Crystal record: LaSc2H3At6 (Cm)

LaSc2H3At6 was built from LaFAt2 (R3m; itself a constructed crystal) by replacing 66.7% of the La by Y in an ordered pattern, then replacing Y by Sc, then replacing F by H.

How was it computed?
Our DFT code relaxed the cell in r2SCAN+D3(BJ), with our DFT code's soft PAW datasets, plane waves to 620 eV, Gaussian smearing of 0.02 eV. A copy was also relaxed with the hybrid HSE06+D3(BJ) (our DFT code) and rVV10 (our DFT code).

Computing times, on virtual CPUs of a shared AMD EPYC server
Method | k-points | One run
r2SCAN+D3(BJ) (our DFT code) | 4×4×3 | 87 s on 2 CPUs
r2SCAN+D3(BJ) (VASP) | 4×4×3 | not given
rVV10 (our DFT code) | 4×4×3 | 55 s on 2 CPUs
r2SCAN (VASP) | 4×4×3 | not given
DD-RSH-CAM (our DFT code) | 2×2×2 | 77 s on 2 CPUs
HSE06+D3(BJ) (our DFT code) | 3×3×2 | 2.7 min on 2 CPUs
One run is the wall time to compute the 12-atom cell from scratch, at fixed geometry with those k-points, plus any analysis of its bands, orbitals and charges, which differs between methods. One run of DD-RSH-CAM (our DFT code) leaves out the run for its permittivity. Semilocal runs correct the energies, forces and stresses of HSE06+D3(BJ) (our DFT code) for a coarse k-mesh, and a single run's time leaves them out.

Spin-orbit coupling splits the 6p bands of At by 2 eV or more, so the gaps, masses and densities of states of a method without it are rough. HSE06+D3(BJ) (our DFT code): In tests on layered crystals, this functional made a layer's own lattice about 1% too small, and put the layers about 3% too close. The HSE06+D3(BJ) k-mesh is coarse, which can put its gap about 0.05 eV off.

What does the calculation predict?
Property | r2SCAN+D3(BJ) | HSE06+D3(BJ) | rVV10
Band gap (eV) | 2.25 | 2.63 | 1.86
Formation energy (eV/atom) | −1.242 | −1.299 | −1.031
Volume per atom (Å³) | 27.65 | 25.65 | 28.05
Bulk modulus (GPa) | n/a | 34 | 29

In r2SCAN+D3(BJ) the gap is indirect; the conduction edge is mainly Sc d. BEEF-vdW in the program VASP disagrees on the volume per atom, giving 30.23 Å³.

What is known of its stability?
At 0 K, r2SCAN+D3(BJ) finds no imaginary vibration at the zone centre.

Where are the atoms?
The crystal is monoclinic (Cm). Its primitive cell in extended XYZ format, in Å:
12
Lattice="-6.0223 -3.477 0.0036 6.0231 -3.4784 -0.0018 2.0039 1.157 7.9203" pbc="T T T"
H 2.141 -3.551 7.916
H 3.877 -0.08 7.916
H 6.027 -3.327 7.914
Sc 2.003 1.153 7.919
Sc 4.008 -2.32 7.919
La -0.001 -2.319 7.919
At 0.084 -2.27 2.174
At 1.923 -5.747 2.159
At 4.015 -2.417 2.158
At -0.008 -4.741 5.754
At 2.095 -1.109 5.747
At 3.921 -4.593 5.752